Relaxed crystal structures

Sr2CoO3 (Immm), relaxed in r2SCAN:
{"group": "Immm", "cell": {"a": 3.558, "b": 3.877, "c": 12.489}, "sites": [["Sr", "4i", 0, 0, 0.3544], ["Co", "2a", 0, 0, 0], ["O", "2d", 0.5, 0, 0.5], ["O", "4i", 0, 0, 0.1525]]}
